Relaxed surfaces of TaCoB (P-62m)

Miller indices refer to the conventional cell with roughly a = 5.9 Å, c = 3.2 Å. A slab's termination, or an adsorbate's site, needn't be the most stable one. Unless it was free, the lattice is the bulk crystal's, which may come from another functional.

A (21-31) slab (42 B, 42 Co and 42 Ta atoms), relaxed in r2SCAN with the first 50 atoms held:
126
Lattice="8.7375 0 0 -0.6658 13.4793 0 0 0 25.9418" pbc="T T F"
B 4.036 0.199 10.884
Ta 4.519 4.676 10.865
B 3.703 6.939 10.884
Ta 4.186 11.416 10.865
B 0.51 4.927 11.161
Co 7.088 4.945 11.182
B 0.177 11.667 11.161
Co 6.755 11.684 11.182
B 6.054 2.915 11.438
B 5.721 9.655 11.438
Co 2.177 3.61 11.545
Co 1.844 10.349 11.545
Co 0.159 0.191 11.587
Co -0.174 6.931 11.587
Ta 8.418 2.736 11.844
Ta 8.085 9.475 11.844
Ta 4.049 2.037 12.436
Ta 3.716 8.777 12.436
B 1.685 1.607 12.546
Ta 2.168 6.084 12.527
B 1.352 8.347 12.546
Ta 1.835 12.824 12.527
B 6.896 6.335 12.823
Co 4.737 6.352 12.844
Co 4.404 13.092 12.844
B 6.563 13.074 12.823
B 3.703 4.323 13.1
B 3.37 11.062 13.1
Co 6.546 1.599 13.249
Co -0.174 5.018 13.207
Co 6.213 8.338 13.249
Co -0.507 11.757 13.207
Ta 6.067 4.144 13.506
Ta 5.734 10.883 13.506
Ta 1.698 3.445 14.098
Ta 1.365 10.184 14.098
Ta 0.15 0.752 14.189
B 8.072 3.015 14.208
Ta -0.183 7.492 14.189
B 7.739 9.754 14.208
Co 2.719 1.02 14.506
B 4.878 1.003 14.485
B 4.545 7.743 14.485
Co 2.386 7.76 14.506
B 1.352 5.731 14.762
B 1.019 12.47 14.762
Co 4.195 3.006 14.911
Co 6.213 6.425 14.869
Co 3.862 9.746 14.911
Co 5.88 13.165 14.869
Ta 1.931 4.61 7.55
Ta 1.598 11.349 7.55
Ta 0.365 1.854 7.64
Ta 0.032 8.594 7.64
B -0.166 4.035 7.765
B -0.499 10.775 7.765
B 5 2.219 7.94
B 4.667 8.959 7.94
Co 2.922 2.189 8.028
Co 2.589 8.929 8.028
B 2.042 0.148 8.079
B 1.709 6.888 8.079
Co 6.711 0.939 8.339
Co 6.379 7.679 8.339
Co 4.402 4.141 8.416
Co 4.069 10.881 8.416
Ta 4 6.721 8.517
Ta 3.667 13.461 8.517
Ta 8.356 5.99 8.988
Ta 8.023 12.73 8.988
Ta 6.831 3.327 9.1
B 6.01 5.553 9.084
Ta 6.498 10.067 9.1
B 5.678 12.292 9.084
B 2.827 3.533 9.528
B 2.494 10.273 9.528
Co 0.74 3.492 9.591
Co 0.407 10.232 9.591
B 8.388 1.535 9.776
B 8.055 8.274 9.776
Co 2.157 5.527 9.922
Co 1.824 12.266 9.922
Co 4.515 2.179 9.957
Co 4.182 8.918 9.957
Ta 2.014 1.313 10.203
Ta 1.681 8.053 10.203
Ta 6.394 0.624 10.765
Ta 6.061 7.364 10.765
Ta 3.709 5.554 15.141
Ta 3.376 12.293 15.141
Ta 6.525 2.155 15.792
B 5.711 4.434 15.842
Ta 8.092 4.842 15.773
Ta 6.192 8.895 15.792
B 5.378 11.174 15.842
Ta 7.759 11.582 15.773
Co 0.372 2.429 16.103
Co 0.039 9.169 16.103
B 2.555 2.468 16.174
B 2.222 9.208 16.174
B 8.061 0.425 16.378
B 7.728 7.164 16.378
Co 4.137 1.116 16.678
Co 1.787 4.499 16.706
Co 3.804 7.856 16.678
Co 1.454 11.238 16.706
Ta 1.699 0.235 16.797
Ta 1.366 6.974 16.797
B 3.418 5.835 17.424
B 3.085 12.574 17.424
Ta 4.238 3.669 17.462
Ta 5.727 6.268 17.46
Ta 3.906 10.409 17.462
Ta 5.394 13.008 17.46
Co 6.797 3.751 17.687
Co 6.464 10.491 17.687
B 0.176 3.716 17.866
B -0.157 10.456 17.866
B 5.754 1.846 17.986
B 5.421 8.585 17.986
Co 1.815 2.43 18.07
Co 8.262 5.77 18.064
Co 1.483 9.17 18.07
Co 7.929 12.51 18.064
Ta 7.986 1.568 18.343
Ta 7.654 8.307 18.343
